Relaxed surfaces of YMgZn2 (Fm-3m)

Miller indices refer to the conventional cell with roughly a = 6.8 Å. A slab's termination, or an adsorbate's site, needn't be the most stable one. Unless it was free, the lattice is the bulk crystal's, which may come from another functional.

A (110) slab (7 Mg, 7 Y and 14 Zn atoms), relaxed in r2SCAN:
28
Lattice="4.8009 0 0 0 6.7895 0 0 0 29.7027" pbc="T T F"
Y 0 0 7.619
Zn 2.4 1.739 7.584
Zn 2.4 5.05 7.584
Mg 0 3.395 7.653
Mg 2.4 0 10.048
Zn 0 1.685 10.005
Zn 0 5.105 10.005
Y 2.4 3.395 10.06
Y 0 0 12.44
Mg 0 3.395 12.431
Zn 2.4 1.698 12.456
Zn 2.4 5.092 12.456
Mg 2.4 0 14.851
Zn 0 1.687 14.851
Y 2.4 3.395 14.851
Zn 0 5.102 14.851
Zn 2.4 1.698 17.247
Zn 2.4 5.092 17.247
Y 0 0 17.263
Mg 0 3.395 17.271
Y 2.4 3.395 19.643
Mg 2.4 0 19.654
Zn 0 1.685 19.698
Zn 0 5.105 19.698
Mg 0 3.395 22.05
Y 0 0 22.084
Zn 2.4 1.739 22.118
Zn 2.4 5.05 22.118

A (111) slab (8 Mg, 8 Y and 16 Zn atoms), relaxed in r2SCAN with the first 14 atoms held:
32
Lattice="4.8009 0 0 0 8.3154 0 0 0 30.9796" pbc="T T F"
Y 0 2.772 12.55
Y 2.4 6.929 12.55
Zn 2.4 1.386 13.53
Zn 0 5.544 13.53
Mg 0 0 14.51
Mg 2.4 4.158 14.51
Zn 0 2.772 15.49
Zn 2.4 6.929 15.49
Y 2.4 1.386 16.47
Y 0 5.544 16.47
Zn 0 0 17.45
Zn 2.4 4.158 17.45
Mg 0 2.772 18.43
Mg 2.4 6.929 18.43
Zn 0 5.586 7.986
Y 2.4 4.076 8.593
Y 0 0.081 8.688
Zn 2.4 6.874 9.442
Zn 0 2.834 9.595
Mg 2.4 1.361 10.56
Mg 0 5.563 10.682
Zn 2.4 4.139 11.524
Zn 0 0.016 11.592
Zn 2.4 1.352 19.337
Zn 0 5.583 19.415
Y 0 0.074 20.416
Y 2.4 4.079 20.394
Zn 2.4 6.898 21.521
Zn 0 2.81 21.904
Mg 0 5.615 22.232
Mg 2.4 1.289 22.273
Zn 2.4 4.118 23.071

A (331) slab (14 Mg, 14 Y and 28 Zn atoms), relaxed in r2SCAN:
56
Lattice="9.6018 0 0 2.4004 10.4633 0 0 0 26.2033" pbc="T T F"
Mg 4.811 3.232 7.78
Zn 7.164 1.523 8.213
Zn 2.413 1.636 8.159
Y 4.743 0 8.407
Y 2.438 10.423 8.413
Zn 4.795 8.652 8.753
Zn 9.589 8.903 8.787
Zn 4.81 5.761 9.113
Mg 2.326 7.159 9.193
Mg 7.27 7.188 9.206
Zn 9.61 5.453 9.646
Zn 9.601 2.372 10.02
Y 2.523 3.885 9.991
Y 7.09 3.889 9.962
Zn 4.805 2.073 10.486
Mg 2.387 0.526 10.779
Mg 7.216 0.555 10.824
Zn 2.413 9.329 11.117
Zn 7.19 9.445 11.147
Y 4.81 7.673 11.512
Y 9.587 7.732 11.514
Zn 2.37 6.065 11.937
Zn 7.225 6.035 11.972
Mg 9.605 4.377 12.322
Mg 4.802 4.406 12.351
Zn 2.45 2.778 12.718
Zn 7.153 2.77 12.693
Y 9.618 1.139 12.966
Y 4.785 1.064 13.238
Zn 4.751 9.888 13.485
Zn 9.65 9.896 13.511
Mg 2.4 8.26 13.852
Mg 7.198 8.289 13.882
Zn 9.578 6.632 14.231
Zn 4.831 6.601 14.267
Y 7.216 4.934 14.69
Y 2.392 4.993 14.691
Zn 9.613 3.221 15.056
Zn 4.789 3.337 15.087
Mg 7.186 1.648 15.379
Mg 2.414 1.677 15.424
Zn 9.598 0.13 15.717
Y 4.678 8.782 16.212
Y 9.713 8.777 16.241
Zn 7.202 10.295 16.183
Zn 7.193 7.213 16.557
Mg 4.875 5.507 17.01
Mg 9.533 5.478 16.997
Zn 2.392 6.905 17.09
Zn 7.214 3.763 17.417
Zn 2.406 4.014 17.45
Y 4.764 2.243 17.791
Y 9.66 2.203 17.796
Zn 2.388 0.567 18.044
Zn 7.239 0.68 17.99
Mg 2.391 9.434 18.423

A (211) slab (8 Mg, 8 Y and 16 Zn atoms), relaxed in r2SCAN:
32
Lattice="4.8009 0 0 0 11.7597 0 0 0 25.0013" pbc="T T F"
Y 0 11.737 7.699
Zn 0 2.964 7.778
Mg 0 5.912 7.76
Zn 0 8.83 7.88
Zn 2.4 4.668 8.555
Zn 2.4 10.584 8.819
Mg 2.4 1.878 8.951
Y 2.4 7.699 9.05
Zn 0 1.048 10.42
Y 0 3.981 10.409
Mg 0 9.797 10.471
Zn 0 6.934 10.569
Zn 2.4 2.882 11.75
Y 2.4 11.712 11.668
Zn 2.4 8.733 11.808
Mg 2.4 5.858 11.852
Mg 0 1.982 13.149
Zn 0 10.866 13.193
Zn 0 4.958 13.252
Y 0 7.887 13.333
Zn 2.4 0.906 14.432
Mg 2.4 9.803 14.53
Y 2.4 3.859 14.593
Zn 2.4 6.792 14.581
Y 0 0.141 15.951
Mg 0 5.962 16.05
Zn 0 9.015 16.182
Zn 0 3.172 16.446
Zn 2.4 10.769 17.121
Mg 2.4 1.928 17.241
Zn 2.4 4.876 17.224
Y 2.4 7.863 17.302
